Relaxed structures: P4/nmm BaHfN2(001) on P63/mmc CuAlO2(10-10)

4 cells of BaHfN2(001) on 2 of CuAlO2(10-10), with [110] along [1-210]; the film is strained by −2.8% and −3.1% in the plane and +4.0% along its normal. The learned potential PET-MAD placed the film on the substrate, for up to three pairs of terminations. DFT then relaxed up to 6 Å on each side of the interface, with the rest of the substrate held and the rest of the film rigid, and the same atoms of each slab alone.

The interface (32 Al, 24 Ba, 32 Cu, 24 Hf, 48 N and 64 O atoms), relaxed in r2SCAN+rVV10:
224
Lattice="5.667 0 0 0 11.297 0 0 0 60.48" pbc="T T F"
O 0 0.961 7.525
O 2.833 0.961 7.525
Cu 0 2.819 7.495
Cu 2.834 2.819 7.495
O 2.831 4.678 7.526
O 5.665 4.678 7.526
Al 1.416 0.203 8.343
Al 4.25 0.203 8.343
Al 1.415 5.437 8.342
Al 4.249 5.437 8.342
O 2.831 6.596 9.052
O 5.665 6.596 9.052
O 2.833 10.343 9.055
O 5.666 10.343 9.055
Cu 2.831 8.469 9.153
Cu 5.665 8.469 9.153
O 1.417 0.965 10.03
O 4.251 0.965 10.03
Cu 1.416 2.822 10.028
Cu 4.249 2.822 10.028
O 1.416 4.679 10.031
O 4.249 4.679 10.031
Al 2.833 5.67 10.789
Al 5.666 5.67 10.789
Al 0 11.273 10.789
Al 2.833 11.273 10.789
O 1.416 6.624 11.602
O 4.25 6.624 11.602
Cu 1.418 8.472 11.594
Cu 4.251 8.472 11.594
O 1.417 10.319 11.603
O 4.251 10.319 11.603
O 0 0.956 12.435
O 2.834 0.956 12.435
Cu 0.001 2.824 12.431
Cu 2.834 2.824 12.431
O 2.833 4.691 12.434
O 5.666 4.691 12.434
Al 1.417 0 13.251
Al 4.25 0 13.251
Al 1.417 5.649 13.251
Al 4.25 5.649 13.251
O 0 6.611 14.069
O 2.834 6.611 14.069
Cu 0 8.473 14.069
Cu 2.834 8.473 14.069
O 0 10.334 14.069
O 2.834 10.334 14.069
O 1.417 0.963 14.887
O 4.25 0.963 14.887
Cu 1.417 2.824 14.887
Cu 4.25 2.824 14.887
O 1.417 4.686 14.887
O 4.25 4.686 14.887
Al 0 0 15.705
Al 2.834 0 15.705
Al 0 5.649 15.705
Al 2.834 5.649 15.705
O 1.417 6.611 16.523
O 4.25 6.611 16.523
Cu 1.417 8.473 16.523
Cu 4.25 8.473 16.523
O 1.417 10.334 16.523
O 4.25 10.334 16.523
O 0 0.963 17.341
O 2.834 0.963 17.341
Cu 0 2.824 17.341
Cu 2.834 2.824 17.341
O 0 4.686 17.341
O 2.834 4.686 17.341
Al 1.417 0 18.159
Al 4.25 0 18.159
Al 1.417 5.649 18.159
Al 4.25 5.649 18.159
O 0 6.611 18.977
O 2.834 6.611 18.977
Cu 0 8.473 18.977
Cu 2.834 8.473 18.977
O 0 10.334 18.977
O 2.834 10.334 18.977
O 1.417 0.963 19.795
O 4.25 0.963 19.795
Cu 1.417 2.824 19.795
Cu 4.25 2.824 19.795
O 1.417 4.686 19.795
O 4.25 4.686 19.795
Al 0 0 20.613
Al 2.834 0 20.613
Al 0 5.649 20.613
Al 2.834 5.649 20.613
O 1.419 6.605 21.434
O 4.249 6.605 21.434
Cu 1.421 8.473 21.436
Cu 4.248 8.473 21.437
O 1.419 10.341 21.435
O 4.249 10.341 21.435
O 0.001 0.976 22.263
O 2.835 0.975 22.263
Cu 0.001 2.824 22.263
Cu 2.834 2.825 22.267
O 0.001 4.672 22.263
O 2.835 4.674 22.263
Al 1.424 0.026 23.075
Al 4.246 0.025 23.075
Al 1.424 5.623 23.075
Al 4.247 5.624 23.075
O 0.003 6.614 23.829
Cu 0.004 8.473 23.834
O 0.003 10.332 23.83
O 2.835 6.612 23.863
Cu 2.835 8.473 23.867
O 2.835 10.335 23.863
Cu 1.421 2.825 24.726
Cu 4.251 2.825 24.722
O 1.42 0.951 24.801
O 4.252 0.952 24.801
O 1.42 4.699 24.801
O 4.251 4.698 24.8
Al 0.003 5.825 25.479
Al 0.003 11.12 25.48
Al 2.836 11.109 25.55
Al 2.836 5.84 25.55
Cu 1.333 8.474 26.338
Cu 4.335 8.474 26.3
O 1.393 6.592 26.367
O 4.28 6.597 26.359
O 1.395 10.357 26.369
O 4.278 10.351 26.361
Ba 0.072 5.772 29.066
Ba 0.072 11.248 29.067
Ba 2.904 2.864 29.152
Ba 2.907 8.517 29.186
N 0.068 2.855 29.549
N 2.898 0.051 29.585
N 2.898 5.662 29.586
N 0.073 8.506 29.579
Hf 0.07 2.859 31.534
Hf 2.903 0.044 31.56
Hf 2.903 5.675 31.56
Hf 0.072 8.507 31.565
N 1.485 1.452 32.335
N 4.322 1.452 32.334
N 1.485 4.266 32.334
N 4.322 4.266 32.333
N 1.487 7.096 32.338
N 4.321 7.096 32.335
N 1.487 9.919 32.337
N 4.321 9.919 32.333
Hf 0.07 0.039 33.083
Hf 2.904 2.859 33.087
Hf 0.07 5.679 33.083
Hf 2.905 8.508 33.087
N 0.07 0.034 35.082
N 2.903 2.858 35.082
N 0.07 5.682 35.082
N 2.903 8.507 35.082
Ba 2.905 0.036 35.374
Ba 0.071 2.861 35.374
Ba 2.905 5.685 35.374
Ba 0.071 8.509 35.374
Ba 0.071 0.036 37.949
Ba 2.904 2.861 37.949
Ba 0.071 5.685 37.949
Ba 2.904 8.509 37.949
N 2.903 0.033 38.242
N 0.069 2.857 38.242
N 2.903 5.681 38.242
N 0.069 8.506 38.242
Hf 2.903 0.033 40.238
Hf 0.07 2.857 40.238
Hf 2.903 5.682 40.238
Hf 0.07 8.506 40.238
N 1.487 1.445 41.004
N 4.32 1.446 41.006
N 1.486 4.27 41.006
N 4.32 4.269 41.004
N 1.487 7.093 41.004
N 4.32 7.094 41.006
N 1.486 9.919 41.006
N 4.32 9.918 41.004
Hf 0.07 0.034 41.774
Hf 2.903 2.858 41.774
Hf 0.07 5.683 41.774
Hf 2.903 8.507 41.774
N 0.07 0.034 43.769
N 2.903 2.858 43.769
N 0.07 5.682 43.769
N 2.903 8.507 43.769
Ba 2.905 0.036 44.061
Ba 0.071 2.861 44.061
Ba 2.905 5.685 44.061
Ba 0.071 8.509 44.061
Ba 0.071 0.036 46.636
Ba 2.904 2.861 46.636
Ba 0.071 5.685 46.636
Ba 2.904 8.509 46.636
N 2.903 0.033 46.929
N 0.069 2.857 46.929
N 2.903 5.681 46.929
N 0.069 8.506 46.929
Hf 2.905 0.031 48.925
Hf 0.071 2.856 48.925
Hf 2.905 5.68 48.925
Hf 0.071 8.504 48.925
N 1.488 1.441 49.684
N 4.322 1.442 49.685
N 1.489 4.266 49.685
N 4.322 4.266 49.684
N 1.488 7.09 49.684
N 4.322 7.091 49.685
N 1.489 9.915 49.685
N 4.322 9.914 49.684
Hf 0.07 0.03 50.466
Hf 2.904 2.854 50.466
Hf 0.07 5.678 50.466
Hf 2.904 8.502 50.466
N 0.067 0.021 52.45
N 2.9 2.845 52.45
N 0.067 5.67 52.45
N 2.9 8.494 52.45
Ba 2.909 0.034 52.917
Ba 0.076 2.858 52.917
Ba 2.909 5.682 52.917
Ba 0.076 8.506 52.917

The strained slab of P4/nmm BaHfN2(001) alone (24 Ba, 24 Hf and 48 N atoms), relaxed in r2SCAN+rVV10:
96
Lattice="5.667 0 0 0 11.297 0 0 0 38.4" pbc="T T F"
Ba 0.077 0.034 7.399
Ba 2.91 2.858 7.399
Ba 0.077 5.682 7.399
Ba 2.91 8.507 7.399
N 2.91 0.039 7.772
N 0.077 2.863 7.772
N 2.91 5.688 7.772
N 0.077 8.511 7.772
Hf 2.91 0.037 9.755
Hf 0.077 2.862 9.755
Hf 2.91 5.686 9.755
Hf 0.077 8.51 9.755
N 1.493 1.45 10.525
N 4.327 1.45 10.524
N 1.493 4.274 10.525
N 4.327 4.274 10.524
N 1.493 7.098 10.524
N 4.327 7.098 10.525
N 1.493 9.923 10.525
N 4.327 9.922 10.524
Hf 0.076 0.038 11.287
Hf 2.91 2.862 11.287
Hf 0.076 5.686 11.287
Hf 2.91 8.511 11.287
N 0.075 0.037 13.278
N 2.909 2.861 13.278
N 0.075 5.686 13.278
N 2.909 8.51 13.278
Ba 2.91 0.04 13.571
Ba 0.077 2.864 13.571
Ba 2.91 5.688 13.571
Ba 0.077 8.512 13.571
Ba 0.076 0.04 16.145
Ba 2.91 2.864 16.145
Ba 0.076 5.688 16.145
Ba 2.91 8.512 16.145
N 2.908 0.036 16.438
N 0.075 2.86 16.438
N 2.908 5.685 16.438
N 0.075 8.509 16.438
Hf 2.909 0.036 18.434
Hf 0.075 2.861 18.434
Hf 2.909 5.685 18.434
Hf 0.075 8.509 18.434
N 1.493 1.448 19.2
N 4.326 1.449 19.203
N 1.492 4.273 19.203
N 4.326 4.272 19.2
N 1.493 7.096 19.2
N 4.326 7.098 19.203
N 1.492 9.922 19.203
N 4.326 9.921 19.2
Hf 0.075 0.037 19.971
Hf 2.909 2.862 19.971
Hf 0.075 5.686 19.971
Hf 2.909 8.51 19.971
N 0.075 0.037 21.966
N 2.909 2.861 21.966
N 0.075 5.686 21.966
N 2.909 8.51 21.966
Ba 2.91 0.04 22.258
Ba 0.077 2.864 22.258
Ba 2.91 5.688 22.258
Ba 0.077 8.512 22.258
Ba 0.076 0.04 24.832
Ba 2.91 2.864 24.832
Ba 0.076 5.688 24.832
Ba 2.91 8.512 24.832
N 2.908 0.036 25.125
N 0.075 2.86 25.125
N 2.908 5.685 25.125
N 0.075 8.509 25.125
Hf 2.911 0.035 27.122
Hf 0.077 2.859 27.122
Hf 2.911 5.683 27.122
Hf 0.077 8.507 27.122
N 1.494 1.444 27.881
N 4.328 1.446 27.881
N 1.495 4.27 27.881
N 4.327 4.269 27.881
N 1.494 7.093 27.881
N 4.328 7.094 27.881
N 1.495 9.918 27.881
N 4.327 9.917 27.881
Hf 0.076 0.033 28.663
Hf 2.909 2.857 28.663
Hf 0.076 5.681 28.663
Hf 2.909 8.506 28.663
N 0.072 0.024 30.647
N 2.906 2.849 30.647
N 0.072 5.673 30.647
N 2.906 8.497 30.647
Ba 2.915 0.037 31.113
Ba 0.082 2.861 31.113
Ba 2.915 5.685 31.113
Ba 0.082 8.51 31.113
